Relaxed structures: Im-3m Na(100) on I4/mmm ZrH2(101)

9 cells of Na(100) on 16 of ZrH2(101), with [001] along [1-7-1]; the film is strained by +0.8% and +0.1% in the plane and +0.0% along its normal. The learned potential PET-MAD placed the film on the substrate, for up to three pairs of terminations. DFT then relaxed up to 6 Å on each side of the interface, with the rest of the substrate held and the rest of the film rigid, and the same atoms of each slab alone.

The interface (H128Na54Zr64), relaxed in r2SCAN+rVV10:
246
Lattice="4.0609 11.9277 0 -13.3201 0 0 0 0 35.84" pbc="T T F"
H -12.39 1.489 6.694
H -9.06 1.489 6.694
H -5.73 1.489 6.694
H -2.4 1.489 6.694
H -10.542 4.471 6.694
H -7.212 4.471 6.694
H -3.882 4.471 6.694
H -0.552 4.471 6.694
H -8.694 7.452 6.694
H -5.364 7.452 6.694
H -2.035 7.452 6.694
H 1.295 7.452 6.694
H -6.847 10.434 6.694
H -3.517 10.434 6.694
H -0.187 10.434 6.694
H 3.143 10.434 6.694
Zr -10.693 2.496 7.559
Zr -7.363 2.496 7.559
Zr -4.033 2.496 7.559
Zr -0.703 2.496 7.559
Zr -8.846 5.478 7.559
Zr -5.516 5.478 7.559
Zr -2.186 5.478 7.559
Zr 1.144 5.478 7.559
Zr -10.328 8.46 7.559
Zr -6.998 8.46 7.559
Zr -3.668 8.46 7.559
Zr -0.338 8.46 7.559
Zr -8.48 11.442 7.559
Zr -5.15 11.442 7.559
Zr -1.82 11.442 7.559
Zr 1.51 11.442 7.559
H -10.891 0.552 8.219
H -7.561 0.552 8.219
H -4.231 0.552 8.219
H -0.901 0.552 8.219
H -9.043 3.534 8.219
H -5.713 3.534 8.219
H -2.383 3.534 8.219
H 0.947 3.534 8.219
H -10.525 6.516 8.219
H -7.196 6.516 8.219
H -3.865 6.516 8.219
H -0.535 6.516 8.219
H -8.678 9.498 8.219
H -5.348 9.498 8.219
H -2.018 9.498 8.219
H 1.312 9.498 8.219
H -10.919 2.634 9.587
H -7.589 2.634 9.587
H -4.259 2.634 9.587
H -0.929 2.634 9.587
H -9.072 5.616 9.587
H -5.742 5.616 9.587
H -2.412 5.616 9.587
H 0.918 5.616 9.587
H -7.224 8.598 9.587
H -3.894 8.598 9.587
H -0.564 8.598 9.587
H 2.766 8.598 9.587
H -8.706 11.58 9.587
H -5.376 11.58 9.587
H -2.046 11.58 9.587
H 1.284 11.58 9.587
Zr -11.11 0.69 10.345
Zr -7.78 0.69 10.345
Zr -4.45 0.69 10.345
Zr -1.12 0.69 10.345
Zr -9.262 3.672 10.345
Zr -5.932 3.672 10.345
Zr -2.602 3.672 10.345
Zr 0.728 3.672 10.345
Zr -10.744 6.654 10.345
Zr -7.414 6.654 10.345
Zr -4.084 6.654 10.345
Zr -0.754 6.654 10.345
Zr -8.897 9.636 10.345
Zr -5.567 9.636 10.345
Zr -2.237 9.636 10.345
Zr 1.093 9.636 10.345
H -9.444 1.721 11.027
H -6.114 1.721 11.027
H -2.784 1.721 11.027
H 0.546 1.721 11.027
H -10.926 4.703 11.027
H -7.596 4.703 11.027
H -4.266 4.703 11.027
H -0.936 4.703 11.027
H -9.078 7.685 11.027
H -5.748 7.685 11.027
H -2.418 7.685 11.027
H 0.912 7.685 11.027
H -7.23 10.667 11.027
H -3.9 10.667 11.027
H -0.57 10.667 11.027
H 2.76 10.667 11.027
H -11.351 0.833 12.402
H -8.019 0.835 12.404
H -4.686 0.838 12.403
H -1.357 0.835 12.401
H -9.501 3.815 12.401
H -6.172 3.814 12.402
H -2.84 3.817 12.404
H 0.491 3.82 12.402
H -10.982 6.8 12.404
H -7.653 6.799 12.402
H -4.325 6.797 12.401
H -0.994 6.798 12.402
H -9.136 9.781 12.403
H -5.803 9.783 12.403
H -2.474 9.781 12.401
H 0.853 9.78 12.402
Zr -9.703 1.874 13.078
Zr -6.37 1.874 13.079
Zr -3.035 1.877 13.082
Zr 0.291 1.878 13.078
Zr -11.178 4.859 13.08
Zr -7.853 4.857 13.077
Zr -4.524 4.855 13.078
Zr -1.191 4.858 13.079
Zr -9.333 7.84 13.08
Zr -6.003 7.841 13.078
Zr -2.677 7.839 13.078
Zr 0.655 7.84 13.078
Zr -7.486 10.821 13.079
Zr -4.154 10.822 13.081
Zr -0.825 10.823 13.079
Zr 2.501 10.821 13.078
H -11.359 2.905 13.818
H -8.032 2.9 13.813
H -4.701 2.901 13.818
H -1.367 2.906 13.822
H -9.509 5.888 13.821
H -6.183 5.885 13.811
H -2.855 5.881 13.818
H 0.478 5.885 13.817
H -7.664 8.868 13.82
H -4.335 8.868 13.817
H -1.005 8.866 13.811
H 2.323 8.866 13.82
H -9.148 11.848 13.81
H -5.818 11.848 13.821
H -2.485 11.851 13.824
H 0.845 11.851 13.821
H -9.864 1.948 15.184
H -6.535 1.96 15.186
H -3.18 1.983 15.181
H 0.155 1.967 15.175
H -7.996 4.941 15.175
H -4.689 4.933 15.184
H -1.353 4.95 15.186
H -11.318 4.963 15.176
H -9.491 7.939 15.187
H -6.139 7.941 15.173
H -2.827 7.916 15.18
H 0.488 7.919 15.185
H -7.654 10.903 15.187
H -4.305 10.926 15.189
H -0.958 10.918 15.175
H 2.344 10.896 15.182
Zr -0.066 0.017 15.847
Zr -8.216 2.991 15.848
Zr -1.174 8.969 15.849
Zr -6.683 0.013 15.87
Zr -3.355 0.04 15.864
Zr -11.506 3.02 15.861
Zr -4.875 2.984 15.857
Zr -1.498 3.003 15.866
Zr -9.642 5.993 15.863
Zr -6.34 5.997 15.851
Zr -3.042 5.964 15.855
Zr 0.317 5.971 15.857
Zr 2.134 8.945 15.858
Zr -7.813 8.956 15.864
Zr -4.469 8.981 15.862
Zr -6.002 11.925 15.863
H -11.691 1.035 16.602
H -8.348 1.003 16.591
H -4.99 1.019 16.64
H -1.665 1.049 16.63
H -9.82 4.035 16.632
H -6.515 4.009 16.581
H -3.163 3.976 16.624
H 0.194 4.016 16.635
H -7.949 7.003 16.634
H -4.656 7.012 16.629
H -1.334 6.979 16.575
H 2.021 6.958 16.641
H -6.115 9.948 16.643
H -9.473 9.955 16.575
H -2.775 9.986 16.632
H 0.513 9.989 16.621
Na -5.866 8.066 18.738
Na -0.528 10.77 18.75
Na -8.458 0.518 18.816
Na -12.473 1.531 18.783
Na -3.17 2.885 18.793
Na -7.064 4.244 18.8
Na -11.213 5.402 18.757
Na -1.678 6.956 18.811
Na -9.688 9.719 18.809
Na -8.542 6.879 20.837
Na -1.892 0.256 20.914
Na -5.8 1.57 20.93
Na -0.526 4.202 20.898
Na -4.425 5.554 20.881
Na 0.949 8.205 20.857
Na -3.207 9.55 20.851
Na -7.032 10.851 20.883
Na -9.835 2.935 20.95
Na -1.794 6.902 22.949
Na -8.499 0.264 22.988
Na -12.506 1.558 22.957
Na -3.172 2.905 22.993
Na -7.148 4.247 22.95
Na -11.169 5.549 22.977
Na -5.828 8.167 22.954
Na -9.765 9.541 22.97
Na -0.48 10.813 22.956
Na -1.852 0.247 25.002
Na -5.841 1.573 25.002
Na -9.83 2.898 25.002
Na -0.499 4.223 25.002
Na -4.488 5.549 25.002
Na -8.476 6.874 25.002
Na 0.855 8.199 25.002
Na -3.134 9.525 25.002
Na -7.123 10.85 25.002
Na -8.511 0.249 27.061
Na -12.499 1.574 27.061
Na -3.168 2.899 27.061
Na -7.157 4.225 27.061
Na -11.146 5.55 27.061
Na -1.815 6.875 27.061
Na -5.803 8.2 27.061
Na -9.792 9.526 27.061
Na -0.461 10.851 27.061
Na -1.844 0.25 29.205
Na -5.832 1.575 29.205
Na -9.821 2.901 29.205
Na -0.49 4.226 29.205
Na -4.479 5.551 29.205
Na -8.467 6.876 29.205
Na 0.864 8.202 29.205
Na -3.125 9.527 29.205
Na -7.114 10.852 29.205

The strained slab of Im-3m Na(100) alone (Na54), relaxed in r2SCAN+rVV10:
54
Lattice="4.0609 11.9277 0 -13.3201 0 0 0 0 24" pbc="T T F"
Na -8.542 0.228 6.759
Na -12.523 1.568 6.774
Na -3.195 2.891 6.761
Na -7.199 4.211 6.773
Na -11.182 5.539 6.775
Na -1.848 6.861 6.76
Na -5.84 8.174 6.757
Na -9.836 9.517 6.759
Na -0.496 10.837 6.769
Na -1.89 0.243 8.903
Na -5.874 1.556 8.901
Na -9.86 2.874 8.91
Na -0.534 4.209 8.914
Na -4.515 5.55 8.903
Na -8.513 6.877 8.905
Na 0.816 8.196 8.909
Na -3.176 9.505 8.9
Na -7.16 10.836 8.897
Na -7.195 4.214 10.948
Na -8.549 0.229 10.963
Na -12.538 1.557 10.965
Na -3.216 2.889 10.96
Na -11.181 5.539 10.952
Na -1.852 6.864 10.968
Na -5.843 8.188 10.965
Na -9.833 9.52 10.965
Na -0.505 10.84 10.959
Na -1.891 0.239 13.04
Na -5.879 1.564 13.04
Na -9.868 2.889 13.04
Na -0.537 4.215 13.04
Na -4.526 5.54 13.04
Na -8.514 6.865 13.04
Na 0.817 8.191 13.04
Na -3.172 9.516 13.04
Na -7.161 10.841 13.04
Na -8.549 0.24 15.098
Na -12.537 1.565 15.098
Na -3.206 2.891 15.098
Na -7.195 4.216 15.098
Na -11.184 5.541 15.098
Na -1.853 6.867 15.098
Na -5.841 8.192 15.098
Na -9.83 9.517 15.098
Na -0.499 10.842 15.098
Na -1.882 0.241 17.243
Na -5.87 1.567 17.243
Na -9.859 2.892 17.243
Na -0.528 4.217 17.243
Na -4.517 5.543 17.243
Na -8.506 6.868 17.243
Na 0.826 8.193 17.243
Na -3.163 9.518 17.243
Na -7.152 10.844 17.243
